Relaxed structures: MnFe3B4

In MnFe3B4, one Fe atom in 12 (site 3 of 3) was replaced by Cu, Zn or Ru. All runs used one cell of 32 atoms, in which the atoms and the lattice relaxed.

Cu substituting for Fe (site 3 of 3) in MnFe3B4 (Pmm2), 1 in 12, spin-polarized, relaxed in PBEsol:
{"group": "Fmm2", "cell": {"a": 5.888, "b": 11.493, "c": 14.834}, "sites": [["B", "4a", 0, 0, 0.3315], ["B", "4a", 0, 0, 0.8364], ["B", "8b", 0.25, 0.25, 0.2657], ["B", "8c", 0, 0.1229, 0.0893], ["B", "8c", 0, 0.1267, 0.5884], ["B", "8c", 0, 0.2499, 0.837], ["B", "8d", 0.2488, 0, 0.7642], ["B", "16e", 0.2476, 0.1265, 0.0179], ["Cu", "4a", 0, 0, 0.4752], ["Fe", "4a", 0, 0, 0.9817], ["Fe", "8b", 0.25, 0.25, 0.1224], ["Fe", "8c", 0, 0.1257, 0.7307], ["Fe", "8c", 0, 0.1259, 0.2312], ["Fe", "8c", 0, 0.2496, 0.4818], ["Fe", "8d", 0.2414, 0, 0.6207], ["Mn", "16e", 0.2485, 0.1253, 0.8723]]}

Cu substituting for Fe (site 3 of 3) in MnFe3B4 (Pmm2), 1 in 12, spin-polarized, relaxed in r2SCAN (doubtful):
{"group": "Fmm2", "cell": {"a": 5.862, "b": 11.778, "c": 15.228}, "sites": [["B", "4a", 0, 0, 0.1688], ["B", "4a", 0, 0, 0.6657], ["B", "8b", 0.25, 0.25, 0.2313], ["B", "8c", 0, 0.1247, 0.4151], ["B", "8c", 0, 0.126, 0.9147], ["B", "8c", 0, 0.2493, 0.1647], ["B", "8d", 0.2493, 0, 0.7327], ["B", "16e", 0.2485, 0.127, 0.4807], ["Cu", "4a", 0, 0, 0.0234], ["Fe", "4a", 0, 0, 0.5213], ["Fe", "8b", 0.25, 0.25, 0.3745], ["Fe", "8c", 0, 0.1252, 0.2723], ["Fe", "8c", 0, 0.1256, 0.7718], ["Fe", "8c", 0, 0.2497, 0.0207], ["Fe", "8d", 0.2491, 0, 0.8759], ["Mn", "16e", 0.2479, 0.1251, 0.6256]]}

Zn substituting for Fe (site 3 of 3) in MnFe3B4 (Pmm2), 1 in 12, spin-polarized, relaxed in PBEsol:
{"group": "Fmm2", "cell": {"a": 5.89, "b": 11.538, "c": 14.846}, "sites": [["B", "4a", 0, 0, 0.1721], ["B", "4a", 0, 0, 0.6634], ["B", "8b", 0.25, 0.25, 0.2342], ["B", "8c", 0, 0.1225, 0.4098], ["B", "8c", 0, 0.1285, 0.9105], ["B", "8c", 0, 0.2499, 0.1629], ["B", "8d", 0.2473, 0, 0.7363], ["B", "16e", 0.2451, 0.1287, 0.4812], ["Fe", "4a", 0, 0, 0.5178], ["Fe", "8b", 0.25, 0.25, 0.377], ["Fe", "8c", 0, 0.1259, 0.7692], ["Fe", "8c", 0, 0.1263, 0.269], ["Fe", "8c", 0, 0.249, 0.0179], ["Fe", "8d", 0.2376, 0, 0.8803], ["Mn", "16e", 0.248, 0.1255, 0.6278], ["Zn", "4a", 0, 0, 0.0282]]}

Zn substituting for Fe (site 3 of 3) in MnFe3B4 (Pmm2), 1 in 12, spin-polarized, relaxed in r2SCAN (doubtful):
{"group": "Fmm2", "cell": {"a": 5.869, "b": 11.81, "c": 15.254}, "sites": [["B", "4a", 0, 0, 0.1717], ["B", "4a", 0, 0, 0.6663], ["B", "8b", 0.25, 0.25, 0.231], ["B", "8c", 0, 0.1239, 0.4142], ["B", "8c", 0, 0.1272, 0.9143], ["B", "8c", 0, 0.249, 0.1644], ["B", "8d", 0.2489, 0, 0.7336], ["B", "16e", 0.2463, 0.1287, 0.4795], ["Fe", "4a", 0, 0, 0.5214], ["Fe", "8b", 0.25, 0.25, 0.3739], ["Fe", "8c", 0, 0.1259, 0.7717], ["Fe", "8c", 0, 0.1262, 0.2721], ["Fe", "8c", 0, 0.2493, 0.0205], ["Fe", "8d", 0.2468, 0, 0.8763], ["Mn", "16e", 0.2466, 0.1251, 0.6258], ["Zn", "4a", 0, 0, 0.0272]]}

Ru substituting for Fe (site 3 of 3) in MnFe3B4 (Pmm2), 1 in 12, spin-polarized, relaxed in PBEsol:
{"group": "Fmm2", "cell": {"a": 5.911, "b": 11.528, "c": 14.944}, "sites": [["B", "4a", 0, 0, 0.1662], ["B", "4a", 0, 0, 0.6661], ["B", "8b", 0.25, 0.25, 0.2357], ["B", "8c", 0, 0.1265, 0.4108], ["B", "8c", 0, 0.1265, 0.909], ["B", "8c", 0, 0.2484, 0.1654], ["B", "8d", 0.25, 0, 0.7356], ["B", "16e", 0.2457, 0.1277, 0.481], ["Fe", "4a", 0, 0, 0.5211], ["Fe", "8b", 0.25, 0.25, 0.378], ["Fe", "8c", 0, 0.1247, 0.7694], ["Fe", "8c", 0, 0.1253, 0.2683], ["Fe", "8c", 0, 0.2493, 0.0203], ["Fe", "8d", 0.2404, 0, 0.3774], ["Mn", "16e", 0.2435, 0.1262, 0.6289], ["Ru", "4a", 0, 0, 0.0192]]}

Ru substituting for Fe (site 3 of 3) in MnFe3B4 (Pmm2), 1 in 12, spin-polarized, relaxed in r2SCAN (doubtful):
{"group": "Fmm2", "cell": {"a": 5.882, "b": 11.81, "c": 15.328}, "sites": [["B", "4a", 0, 0, 0.1654], ["B", "4a", 0, 0, 0.6662], ["B", "8b", 0.25, 0.25, 0.2337], ["B", "8c", 0, 0.126, 0.4147], ["B", "8c", 0, 0.1279, 0.913], ["B", "8c", 0, 0.2488, 0.1677], ["B", "8d", 0.2494, 0, 0.2314], ["B", "16e", 0.2464, 0.1273, 0.48], ["Fe", "4a", 0, 0, 0.5209], ["Fe", "8b", 0.25, 0.25, 0.3752], ["Fe", "8c", 0, 0.1237, 0.2723], ["Fe", "8c", 0, 0.124, 0.7718], ["Fe", "8c", 0, 0.2497, 0.0216], ["Fe", "8d", 0.2483, 0, 0.374], ["Mn", "16e", 0.2456, 0.1273, 0.6269], ["Ru", "4a", 0, 0, 0.0205]]}
